Relaxed structures from a DFT study of S substituting for Al at the (112)[1-10] symmetric tilt grain boundary in θ-CuAl2

They can include metastable forms and reference structures, such as a clean host or a free molecule. Learned potentials proposed many of the starting structures, and made any amorphous part.

A slab (92 Al and 46 Cu atoms), relaxed in r2SCAN with the first 26 atoms held:
138
Lattice="8.4873 4.8752 0 0 9.7504 0 0 0 36.73" pbc="T T F"
Al 4.653 9.861 16.33
Cu 5.326 12.283 16.344
Cu 1.134 2.365 16.442
Cu 1.128 7.278 16.404
Cu 5.34 7.372 16.353
Al 7.498 8.501 16.944
Al 7.402 13.268 17.236
Al 3.289 3.054 17.622
Al 3.202 7.982 17.62
Al 0.022 5.878 18.091
Al 8.321 5.877 18.073
Cu 2.542 5.522 18.235
Cu 2.274 10.495 18.33
Al 5.314 6.227 18.544
Cu 5.461 8.673 18.502
Al 5.428 11.358 18.605
Al 1.071 3.484 19.176
Al 1.094 8.432 19.334
Cu 7.394 7.242 19.864
Cu 7.496 12.094 19.878
Cu 3.29 2.313 19.969
Cu 3.291 7.186 19.957
Al 6.75 4.679 20.083
Al 3.899 9.619 20.14
Al 6.899 9.654 20.135
Al 3.986 4.658 20.159
Al 3.205 8.312 6.542
Al 3.199 3.478 6.971
Cu 3.197 6.041 7.179
Al 7.554 6.228 7.542
Al 7.321 11.099 7.538
Al 1.127 4.96 7.658
Al 5.256 4.966 7.691
Cu 1.132 7.433 7.79
Cu 5.269 7.441 7.807
Cu 1.135 2.537 7.916
Cu 5.262 12.292 7.928
Al 1.748 9.943 7.953
Al 4.639 9.948 7.976
Al 7.389 8.646 8.603
Al 7.49 13.516 8.594
Al 3.203 7.392 9.349
Al 3.203 2.4 9.467
Cu 1.092 3.788 10.002
Cu 5.312 3.794 10.022
Al 0.331 6.22 10.021
Al 6.064 6.236 10.046
Cu 1.068 8.614 10.008
Cu 5.325 8.625 10.041
Al 0.317 1.345 10.061
Al 6.082 11.109 10.079
Al 3.201 5.054 10.682
Al 3.194 9.832 10.709
Al 7.44 8.579 11.437
Al 7.438 13.452 11.433
Al 1.839 2.513 12.093
Cu 1.075 4.945 12.101
Cu 5.318 4.96 12.13
Al 1.842 7.388 12.086
Al 4.543 7.403 12.114
Cu 1.065 9.82 12.105
Cu 5.321 9.841 12.146
Al 4.557 12.284 12.119
Al 7.441 6.225 12.748
Al 7.441 11.099 12.753
Al 3.197 4.879 13.522
Al 3.191 9.727 13.52
Al 0.258 3.644 14.148
Cu 1.068 1.268 14.181
Al 6.099 3.704 14.209
Cu 1.061 6.143 14.174
Cu 5.325 6.171 14.214
Al 0.271 8.525 14.162
Al 6.087 8.586 14.226
Cu 5.314 11.036 14.23
Al 3.189 2.528 14.856
Al 3.193 7.403 14.862
Al 7.443 5.948 15.543
Al 7.452 10.952 15.558
Al 1.782 4.772 16.07
Al 1.814 9.679 16.085
Al 4.601 4.946 16.242
Al 1.135 1.103 20.711
Al 1.18 5.899 20.692
Al 5.376 7.295 21.401
Al 5.406 12.135 21.376
Al 2.475 3.542 22.134
Cu 3.278 6.01 22.128
Cu 7.5 6.036 22.062
Al 2.483 8.412 22.111
Al 8.302 8.428 22.1
Cu 3.277 10.913 22.137
Cu 7.547 10.93 22.108
Al 8.296 13.333 22.078
Al 5.401 4.726 22.782
Al 5.418 9.627 22.771
Al 1.138 1.242 23.528
Al 1.164 6.068 23.538
Al 4.053 2.387 24.227
Cu 3.279 4.798 24.212
Cu 7.52 4.839 24.179
Al 4.073 7.255 24.179
Al 6.781 7.27 24.194
Cu 3.283 9.707 24.166
Cu 7.532 9.697 24.178
Al 6.746 12.15 24.205
Al 1.146 8.448 24.752
Al 1.154 3.564 24.893
Al 5.392 4.883 25.625
Al 5.428 9.801 25.622
Al 2.502 6.09 26.22
Cu 3.323 8.51 26.206
Al 8.242 10.995 26.24
Cu 3.27 3.603 26.333
Al 8.234 6.073 26.307
Cu 7.531 8.496 26.294
Al 2.485 10.955 26.256
Cu 7.47 13.38 26.316
Al 5.399 7.279 26.942
Al 5.426 12.106 27.032
Al 1.169 8.508 27.404
Al 1.114 3.565 27.759
Cu 3.269 7.231 28.347
Al 3.547 9.645 28.433
Al 7.184 9.713 28.423
Cu 3.333 2.327 28.511
Al 3.414 4.789 28.538
Cu 7.413 7.244 28.526
Al 7.304 4.804 28.599
Cu 7.476 12.156 28.73
Al 1.109 6.07 28.76
Al 1.163 1.181 28.897
Cu 5.335 3.682 29.448
Cu 5.431 8.593 29.621
Al 5.322 6.204 29.669
Al 5.333 11.063 29.788
Al 0.997 8.474 30.065
Al 3.443 7.947 30.779
